Relaxed surfaces of Sc3AsSe2 (Immm)

Miller indices refer to the conventional cell with roughly a = 3.9 Å, b = 5.5 Å, c = 11.7 Å. A slab's termination, or an adsorbate's site, needn't be the most stable one. Unless it was free, the lattice is the bulk crystal's, which may come from another functional.

A (010) slab (3 As, 9 Sc and 6 Se atoms), relaxed in RPBE:
18
Lattice="3.9143 0 0 0 11.8192 0 0 0 20.413" pbc="T T F"
Se 1.957 1.968 7.267
As 1.957 5.91 7.305
Se 1.957 9.851 7.267
Sc 0 0 7.648
Sc 0 4.053 7.609
Sc 0 7.766 7.609
As 0 0 10.206
Sc 1.957 1.877 10.206
Se 0 3.915 10.206
Sc 1.957 5.91 10.206
Se 0 7.904 10.206
Sc 1.957 9.942 10.206
Sc 0 0 12.765
Sc 0 4.053 12.804
Sc 0 7.766 12.804
Se 1.957 1.968 13.146
As 1.957 5.91 13.108
Se 1.957 9.851 13.146

A (010) slab with N added as an adsorbate (6 As, 1 N, 18 Sc and 12 Se atoms), relaxed in RPBE with the first 24 atoms held:
37
Lattice="7.8287 0 0 0 11.8192 0 0 0 20.413" pbc="T T F"
Se 1.957 1.968 6.017
Se 5.872 1.968 6.017
Se 1.957 9.851 6.017
Se 5.872 9.851 6.017
As 1.957 5.91 6.055
As 5.872 5.91 6.055
Sc 0 0 6.398
Sc 3.914 0 6.398
Sc 0 4.053 6.359
Sc 3.914 4.053 6.359
Sc 0 7.766 6.359
Sc 3.914 7.766 6.359
As 0 0 8.956
As 3.914 0 8.956
Sc 1.957 1.877 8.956
Sc 5.872 1.877 8.956
Se 0 3.915 8.956
Se 3.914 3.915 8.956
Sc 1.957 5.91 8.956
Sc 5.872 5.91 8.956
Se 0 7.904 8.956
Se 3.914 7.904 8.956
Sc 1.957 9.942 8.956
Sc 5.872 9.942 8.956
Sc 4.053 7.884 11.543
Sc 7.69 7.884 11.543
Sc 3.929 11.794 11.508
Sc 7.814 11.794 11.508
Sc 0.243 4.109 11.72
Sc 3.671 4.109 11.72
Se 1.957 1.77 11.797
Se 5.872 1.981 11.847
As 1.957 6.263 11.812
As 5.872 5.896 11.857
Se 1.957 9.857 11.858
Se 5.872 9.9 11.963
N 1.957 4.551 12.691

A (010) slab with N added as an adsorbate (6 As, 1 N, 18 Sc and 12 Se atoms), relaxed in RPBE with the first 24 atoms held:
37
Lattice="7.8287 0 0 0 11.8192 0 0 0 20.413" pbc="T T F"
Se 1.957 1.968 6.017
Se 5.872 1.968 6.017
Se 1.957 9.851 6.017
Se 5.872 9.851 6.017
As 1.957 5.91 6.055
As 5.872 5.91 6.055
Sc 0 0 6.398
Sc 3.914 0 6.398
Sc 0 4.053 6.359
Sc 3.914 4.053 6.359
Sc 0 7.766 6.359
Sc 3.914 7.766 6.359
As 0 0 8.956
As 3.914 0 8.956
Sc 1.957 1.877 8.956
Sc 5.872 1.877 8.956
Se 0 3.915 8.956
Se 3.914 3.915 8.956
Sc 1.957 5.91 8.956
Sc 5.872 5.91 8.956
Se 0 7.904 8.956
Se 3.914 7.904 8.956
Sc 1.957 9.942 8.956
Sc 5.872 9.942 8.956
N 1.957 10.354 10.996
Sc 0.336 11.426 11.488
Sc 3.579 11.426 11.488
Sc 4.012 3.92 11.556
Sc 7.731 3.92 11.556
As 1.957 5.631 11.727
Se 5.872 1.885 11.806
As 5.872 5.888 11.84
Sc 0.187 7.687 11.784
Sc 3.727 7.687 11.784
Se 5.872 9.752 11.826
Se 1.957 1.843 11.866
Se 1.957 8.53 13.543

A (010) slab (6 As, 18 Sc and 12 Se atoms), relaxed in RPBE with the first 24 atoms held:
36
Lattice="7.8287 0 0 0 11.8192 0 0 0 20.413" pbc="T T F"
Se 1.957 1.968 6.017
Se 5.872 1.968 6.017
Se 1.957 9.851 6.017
Se 5.872 9.851 6.017
As 1.957 5.91 6.055
As 5.872 5.91 6.055
Sc 0 0 6.398
Sc 3.914 0 6.398
Sc 0 4.053 6.359
Sc 3.914 4.053 6.359
Sc 0 7.766 6.359
Sc 3.914 7.766 6.359
As 0 0 8.956
As 3.914 0 8.956
Sc 1.957 1.877 8.956
Sc 5.872 1.877 8.956
Se 0 3.915 8.956
Se 3.914 3.915 8.956
Sc 1.957 5.91 8.956
Sc 5.872 5.91 8.956
Se 0 7.904 8.956
Se 3.914 7.904 8.956
Sc 1.957 9.942 8.956
Sc 5.872 9.942 8.956
Sc 0 0.001 11.516
Sc 3.914 0.001 11.516
Sc -0.001 4.052 11.553
Sc 3.915 4.052 11.553
Sc 0.001 7.767 11.553
Sc 3.913 7.767 11.553
Se 1.957 1.968 11.897
Se 5.872 1.969 11.896
As 1.957 5.909 11.859
As 5.872 5.91 11.859
Se 1.957 9.851 11.896
Se 5.872 9.853 11.896

A (103) slab with N added as an adsorbate (3 As, 1 N, 9 Sc and 6 Se atoms), relaxed in RPBE with the first 12 atoms held:
19
Lattice="5.513 0 0 -2.7565 8.3305 0 0 0 20.6302" pbc="T T F"
Se 2.756 0.011 6.132
As 0 2.828 6.114
Se 2.756 5.622 6.166
Sc 0 0.147 6.489
Sc 2.756 2.811 6.463
Sc 0 5.499 6.481
Sc 0 2.76 9.013
As 0 0.054 9.065
Sc 2.756 0.054 9.065
Se 2.756 2.86 9.061
Se 0 5.578 9.069
Sc 2.756 5.678 9.117
Sc -0.009 0.125 11.623
Sc 2.591 3.102 11.81
Sc 0.389 5.525 11.848
Se -0.177 2.769 11.851
Se 2.775 0.115 11.951
As 3.119 5.819 11.967
N 1.886 4.645 12.87

A (103) slab (3 As, 9 Sc and 6 Se atoms), relaxed in RPBE with the first 12 atoms held:
18
Lattice="5.513 0 0 -2.7565 8.3305 0 0 0 20.6302" pbc="T T F"
Se 2.756 0.011 6.132
As 0 2.828 6.114
Se 2.756 5.622 6.166
Sc 0 0.147 6.489
Sc 2.756 2.811 6.463
Sc 0 5.499 6.481
Sc 0 2.76 9.013
As 0 0.054 9.065
Sc 2.756 0.054 9.065
Se 2.756 2.86 9.061
Se 0 5.578 9.069
Sc 2.756 5.678 9.117
Sc 2.741 8.295 11.642
Sc 2.744 2.93 11.65
Sc -0.015 5.62 11.669
Se 2.741 0.09 12.006
Se -0.013 2.811 11.966
As 2.744 5.607 12.025

A (010) slab with Sc2Se4 beyond the crystal's formula (8 As, 26 Sc and 20 Se atoms), relaxed in r2SCAN:
54
Lattice="3.8656 0 0 0 23.317 0 0 0 25.7947" pbc="T T F"
Se 1.933 13.349 7.345
Se 1.933 21.627 7.345
Se 1.933 2.05 7.359
As 1.933 5.829 7.376
Se 1.933 9.608 7.359
Sc 0 0.056 7.64
Sc 0 11.603 7.64
Sc 0 4.018 7.686
Sc 0 7.64 7.686
Sc 1.933 13.541 10.005
Se 0 15.586 10.025
Se 0 19.389 10.025
Sc 1.933 21.434 10.005
As 0 0.011 10.226
Sc 1.933 1.888 10.212
Sc 1.933 5.829 10.193
Sc 1.933 9.77 10.212
As 0 11.648 10.226
Se 0 3.872 10.279
Se 0 7.786 10.279
Sc 1.933 17.488 10.353
Se 1.933 13.625 12.816
Sc 0 15.625 12.819
Sc 0 19.35 12.819
Se 1.933 21.35 12.816
Sc 0 0 12.897
As 1.933 5.829 12.88
Sc 0 11.658 12.897
As 1.933 17.488 12.915
Se 1.933 1.967 12.979
Sc 0 3.967 12.976
Sc 0 7.692 12.976
Se 1.933 9.692 12.979
Sc 1.933 5.829 15.441
Se 0 15.531 15.516
Se 0 19.445 15.516
As 0 11.669 15.569
Sc 1.933 13.547 15.583
Sc 1.933 17.488 15.602
Sc 1.933 21.429 15.583
As 0 23.306 15.569
Sc 1.933 1.883 15.79
Se 0 3.928 15.769
Se 0 7.731 15.769
Sc 1.933 9.775 15.79
Sc 0 15.677 18.109
Sc 0 19.298 18.109
Sc 0 11.714 18.154
Sc 0 23.261 18.154
Se 1.933 13.709 18.435
As 1.933 17.488 18.419
Se 1.933 21.267 18.435
Se 1.933 1.69 18.45
Se 1.933 9.968 18.45

A (010) slab with Sc8Se10 beyond the crystal's formula (6 As, 26 Sc and 22 Se atoms), relaxed in r2SCAN:
54
Lattice="7.7313 0 0 0 11.6585 0 0 0 31.242" pbc="T T F"
Se 1.933 11.657 9.337
Se 3.886 3.961 10.032
Se 7.71 3.961 10.032
Se 3.886 7.695 10.032
Se 7.711 7.695 10.032
Sc 1.933 2.319 10.278
Sc 1.933 9.337 10.279
Sc 1.933 5.828 10.393
Sc 5.798 5.828 10.371
Se 5.798 1.926 12.802
Sc 3.888 3.96 12.82
Sc 7.709 3.96 12.82
Sc 3.888 7.695 12.821
Sc 7.709 7.695 12.821
Se 5.798 9.728 12.805
Se 1.933 1.917 12.862
Se 1.933 9.738 12.863
As 1.933 5.828 12.971
As 5.798 5.828 12.954
Sc 3.928 11.657 13.068
Sc 7.669 11.657 13.068
As 0.012 0 15.621
As 3.854 0 15.621
Sc 5.798 1.841 15.619
Sc 1.933 1.881 15.62
Se 3.87 3.857 15.621
Se 7.727 3.857 15.621
Sc 1.933 5.829 15.621
Sc 5.798 5.829 15.621
Se 3.87 7.801 15.621
Se 7.727 7.801 15.621
Sc 1.933 9.777 15.622
Sc 5.798 9.817 15.623
Sc 3.928 0.002 18.174
Sc 7.669 0.002 18.174
As 1.933 5.831 18.271
As 5.798 5.831 18.288
Se 1.933 1.92 18.379
Se 5.798 1.93 18.437
Sc 3.888 3.963 18.421
Sc 7.709 3.963 18.421
Sc 3.888 7.699 18.422
Sc 7.709 7.699 18.422
Se 1.933 9.741 18.38
Se 5.798 9.732 18.44
Sc 1.933 5.831 20.849
Sc 5.798 5.83 20.871
Sc 1.933 2.321 20.963
Sc 1.933 9.339 20.964
Se 3.886 3.964 21.21
Se 7.711 3.964 21.21
Se 3.886 7.697 21.21
Se 7.71 7.697 21.21
Se 1.933 0.001 21.905

A (010) slab (5 As, 15 Sc and 10 Se atoms), relaxed in r2SCAN:
30
Lattice="3.8656 0 0 0 11.6585 0 0 0 25.7947" pbc="T T F"
Se 1.933 1.945 7.257
As 1.933 5.829 7.313
Se 1.933 9.713 7.257
Sc 0 0 7.649
Sc 0 3.991 7.601
Sc 0 7.667 7.601
Sc 1.933 1.836 10.071
Sc 1.933 5.829 10.128
Sc 1.933 9.822 10.071
As 0 0 10.228
Se 0 3.857 10.206
Se 0 7.802 10.206
Sc 0 0 12.897
Se 1.933 1.971 12.897
Sc 0 3.99 12.897
As 1.933 5.829 12.897
Sc 0 7.668 12.897
Se 1.933 9.687 12.897
As 0 0 15.566
Se 0 3.857 15.589
Se 0 7.802 15.589
Sc 1.933 1.836 15.724
Sc 1.933 5.829 15.666
Sc 1.933 9.822 15.724
Sc 0 0 18.145
Sc 0 3.991 18.194
Sc 0 7.667 18.194
Se 1.933 1.945 18.538
As 1.933 5.829 18.482
Se 1.933 9.713 18.538

A (010) slab with Sc2Se4 beyond the crystal's formula (8 As, 26 Sc and 20 Se atoms), relaxed in r2SCAN:
54
Lattice="3.8656 0 0 0 23.317 0 0 0 28.5183" pbc="T T F"
Se 1.933 1.886 7.39
Se 1.933 21.509 7.357
Sc 0 0.041 7.539
Sc 1.933 21.393 9.941
Sc 1.933 1.96 9.983
Se 0 15.496 10.015
Se 0 19.338 10.041
Se 0 3.984 10.116
Se 0 7.803 10.076
As 0 11.638 10.077
As 0 0.013 10.176
Sc 1.933 5.88 10.442
Sc 1.933 9.808 10.4
Sc 1.933 13.463 10.364
Sc 1.933 17.434 10.385
Se 1.933 1.985 12.824
Sc 0 19.327 12.824
Se 1.933 21.343 12.781
Sc 0 0.004 12.881
Sc 0 3.997 12.915
Sc 0 7.689 12.936
Sc 0 11.652 12.905
Sc 0 15.624 12.855
As 1.933 17.473 12.943
As 1.933 5.846 13.007
Se 1.933 9.69 12.993
Se 1.933 13.615 12.951
Se 0 19.456 15.525
As 0 23.3 15.512
Sc 1.933 1.833 15.603
Sc 1.933 5.826 15.637
As 0 11.673 15.575
Se 0 15.532 15.568
Sc 1.933 17.494 15.613
Sc 1.933 21.457 15.582
Se 0 3.844 15.695
Se 0 7.803 15.737
Sc 1.933 9.819 15.694
Sc 1.933 13.522 15.663
Sc 0 11.712 18.133
Sc 0 19.338 18.118
Sc 0 23.266 18.076
Sc 0 15.683 18.154
As 1.933 5.816 18.342
Se 1.933 1.845 18.402
As 1.933 17.508 18.441
Se 1.933 21.343 18.442
Sc 0 3.87 18.536
Se 1.933 9.808 18.477
Se 1.933 13.65 18.503
Sc 0 7.753 18.577
Sc 1.933 5.788 20.979
Se 0 3.943 21.128
Se 0 7.637 21.161

A (010) slab with Sc4Se8 beyond the crystal's formula (6 As, 22 Sc and 20 Se atoms), relaxed in r2SCAN:
48
Lattice="3.8656 0 0 0 23.317 0 0 0 28.5183" pbc="T T F"
Se 1.933 1.83 7.409
Se 1.933 21.457 7.423
Sc 0 23.298 7.572
Sc 1.933 1.918 9.993
Sc 1.933 21.378 10.016
Se 0 3.9 10.139
Se 0 7.625 10.118
Se 0 15.678 10.106
Se 0 19.41 10.132
As 0 23.308 10.216
Sc 1.933 17.426 10.316
Sc 1.933 5.879 10.366
Se 1.933 1.963 12.842
Sc 0 7.761 12.79
Se 1.933 9.776 12.794
Sc 0 15.556 12.793
Sc 0 3.964 12.924
Se 1.933 13.566 12.863
As 1.933 17.471 12.892
Sc 0 19.368 12.922
Se 1.933 21.342 12.891
Sc 0 23.306 12.903
As 1.933 5.851 12.957
Sc 0 11.672 13.071
Sc 1.933 17.474 15.447
Sc 1.933 1.866 15.594
Sc 1.933 5.84 15.615
Se 0 7.805 15.628
Sc 1.933 9.779 15.597
As 0 11.675 15.627
As 0 23.295 15.561
Se 0 3.867 15.676
Sc 1.933 13.59 15.725
Se 0 15.58 15.656
Se 0 19.37 15.724
Sc 1.933 21.386 15.728
Sc 0 11.72 18.202
Sc 0 23.267 18.152
As 1.933 5.839 18.302
Se 1.933 1.929 18.379
Se 1.933 9.737 18.386
Se 1.933 13.468 18.412
Se 1.933 21.521 18.4
Sc 0 3.911 18.525
Sc 0 7.768 18.502
Sc 1.933 5.848 20.946
Se 0 4 21.109
Se 0 7.69 21.096

A (107) slab (7 As, 21 Sc and 14 Se atoms), relaxed in r2SCAN+rVV10:
42
Lattice="5.4311 0 0 -2.7156 14.6772 0 0 0 26.1209" pbc="T T F"
Se 0 5.797 7.348
Sc 2.716 5.942 7.742
As 2.716 8.37 8.435
Sc 0 8.142 8.745
Se 0 2.094 8.828
Sc 2.716 2.243 9.214
Se 0 10.742 9.46
Sc 2.716 10.587 9.806
Sc 0 4.65 9.871
As 2.716 4.677 10.003
Se 2.716 13.207 10.388
Sc 0 13.129 10.71
Sc 2.716 7.146 10.962
Se 0 7.122 11.159
Sc 0 1.078 11.387
As 2.716 1.038 11.473
Sc 0 9.694 12.138
Se 2.716 9.604 12.203
Sc 2.716 3.58 12.413
Se 0 3.61 12.52
As 0 12.193 13.06
Sc 2.716 12.193 13.06
Se 2.716 6.099 13.601
Sc 0 6.128 13.708
Se 0 0.104 13.918
Sc 2.716 0.014 13.983
As 0 8.671 14.648
Sc 2.716 8.631 14.734
Se 2.716 2.586 14.962
Sc 0 2.562 15.159
Sc 0 11.257 15.411
Se 2.716 11.179 15.733
As 0 5.032 16.118
Sc 2.716 5.059 16.249
Sc 2.716 13.799 16.315
Se 0 13.644 16.661
Sc 0 7.465 16.907
Se 2.716 7.614 17.293
Sc 2.716 1.567 17.376
As 0 1.339 17.686
Sc 0 3.767 18.379
Se 2.716 3.912 18.773
